Relaxed point defects in Hg4Ti6Ta4O25 (P2)

Each is one defect in a periodic cell, named by the atoms that it adds and removes. Nearby atoms may have rearranged, and its site needn't be the most stable one. Unless it was free, the lattice is the bulk crystal's, which may come from another functional.

One O vacancy (Hg16O99Ta16Ti24), relaxed in r2SCAN+U:
155
Lattice="0 -11.2966 0 0.2703 5.6483 9.9535 -17.1861 11.2966 -0.5718" pbc="T T T"
Ti -17.183 0.933 -0.568
O -11.327 -3.477 -0.023
Ti -2.221 -7.527 0.05
Ta -4.576 -4.644 0.1
Ti -2.229 -1.883 0.056
Ta -4.583 0.989 0.113
O -11.194 2.093 0.055
O -11.601 -0.574 0.192
O -15.95 2.122 0.227
O -16.132 4.948 0.243
O -11.623 5.094 0.205
O -15.958 7.775 0.225
O -16.133 10.61 0.245
Hg -7.479 -1.696 0.398
Hg -7.523 4.122 0.407
O -3.436 -6.392 0.891
O -3.463 -0.753 0.906
O -3.253 -3.486 0.954
O -13.68 0.676 1.015
O -3.264 2.157 0.957
O -13.828 3.431 0.975
O -13.717 6.318 1.004
O -13.836 9.088 0.977
Hg -9.859 7.083 1.176
Hg -9.683 1.65 1.612
O -1.168 -7.807 1.688
O -5.428 -5.112 1.716
O -0.981 -4.988 1.67
O -1.164 -2.154 1.685
O -5.491 0.518 1.723
O -0.988 0.658 1.674
Ta -12.41 -1.098 1.819
Ti -14.887 1.828 1.836
Ta -12.439 4.568 1.837
Ti -14.905 7.484 1.833
O -5.981 -2.144 1.918
O -5.967 3.552 1.888
O -8.525 6.003 2.202
Ti 0.068 -6.635 2.488
O -11.07 -2.144 2.487
Ti 0.068 -0.983 2.488
O -11.084 3.552 2.517
Ti -2.146 -3.812 2.572
Ta -4.641 -1.098 2.586
Ti -2.164 1.828 2.569
Ta -4.612 4.568 2.568
O -11.56 0.518 2.682
O -15.883 3.489 2.717
O -11.623 6.185 2.689
O -16.069 6.309 2.735
O -15.887 9.142 2.72
O -16.063 11.955 2.731
Hg -7.368 1.65 2.793
Hg -7.192 -4.214 3.229
O -3.334 -4.979 3.401
O -3.215 -2.209 3.428
O -3.371 0.676 3.39
O -13.786 2.157 3.448
O -3.222 3.431 3.43
O -13.615 4.905 3.514
O -13.798 7.811 3.451
O -13.588 10.544 3.499
Hg -9.572 -1.696 4.007
Hg -9.528 4.122 3.998
O -0.919 -6.348 4.162
O -1.093 -3.522 4.18
O -0.918 -0.687 4.16
O -5.45 -0.574 4.213
O -1.101 2.122 4.178
O -5.428 5.094 4.2
Ta -12.468 0.989 4.292
Ta -12.475 6.653 4.305
Ti -14.822 9.414 4.349
O -5.724 -3.477 4.428
O -5.857 2.093 4.35
Ti -14.83 3.77 4.355
Ti -17.04 6.595 4.415
Ti -2.101 -1.868 5.034
Ti 0.132 0.933 4.973
Ta -4.542 1.034 5.032
O -11.205 2.173 4.951
Ti -2.094 3.766 5.029
O -11.179 7.818 4.96
Ta -4.447 -4.649 5.087
O -16.003 4.955 5.219
O -11.491 5.106 5.186
O -15.814 7.776 5.208
O -15.995 10.602 5.215
O -11.48 10.739 5.187
O -15.822 13.425 5.197
Hg -7.397 -1.579 5.442
Hg -7.362 4.006 5.432
O -3.121 -3.489 5.935
O -3.306 -0.764 5.875
O -3.149 2.161 5.917
O -3.304 4.902 5.875
O -13.703 9.087 5.95
O -13.71 3.443 5.953
O -13.58 6.322 5.99
O -13.58 11.97 5.973
Hg -9.719 1.45 6.136
Hg -9.732 7.075 6.195
O -0.847 0.657 6.643
O -0.846 -4.987 6.653
O -1.022 -2.156 6.664
O -5.304 0.523 6.683
O -1.035 3.489 6.659
O -5.307 6.162 6.695
Ta -12.296 4.557 6.824
Ta -12.296 10.197 6.816
Ti -14.764 13.134 6.812
O -5.847 -2.121 6.894
O -5.811 3.488 6.879
Ti -14.739 7.485 6.851
Ti -16.98 10.31 6.89
O -8.369 0.356 7.115
O -8.411 6.004 7.243
Ti 0.2 -6.635 7.469
Ti -2.017 -3.811 7.547
Ta -4.484 -1.091 7.535
Ti -2.041 1.837 7.508
O -10.933 3.527 7.464
Ta -4.485 4.549 7.543
O -10.969 9.136 7.48
O -11.477 6.172 7.675
O -15.933 6.305 7.716
O -15.745 9.137 7.699
O -11.474 11.811 7.663
O -15.935 11.957 7.706
O -15.759 14.789 7.694
Hg -7.048 1.426 8.164
Hg -7.061 7.099 8.223
O -3.071 -2.206 8.405
O -3.201 0.674 8.369
O -3.077 3.438 8.409
O -3.201 6.322 8.385
O -13.631 7.809 8.441
O -13.66 13.456 8.423
O -13.475 4.884 8.483
O -13.477 10.55 8.483
Hg -9.384 4.069 8.916
Hg -9.418 9.655 8.926
O -0.778 -0.693 9.139
O -0.786 4.954 9.144
O -0.958 -3.52 9.161
O -5.29 -0.542 9.173
O -0.967 2.128 9.151
O -5.301 5.091 9.172
Ta -12.239 6.682 9.326
Ti -14.687 9.414 9.33
Ta -12.334 12.296 9.272
Ti -14.679 15.077 9.325
O -5.601 2.17 9.398
O -5.575 7.822 9.407
Ti 0.26 0.946 9.944
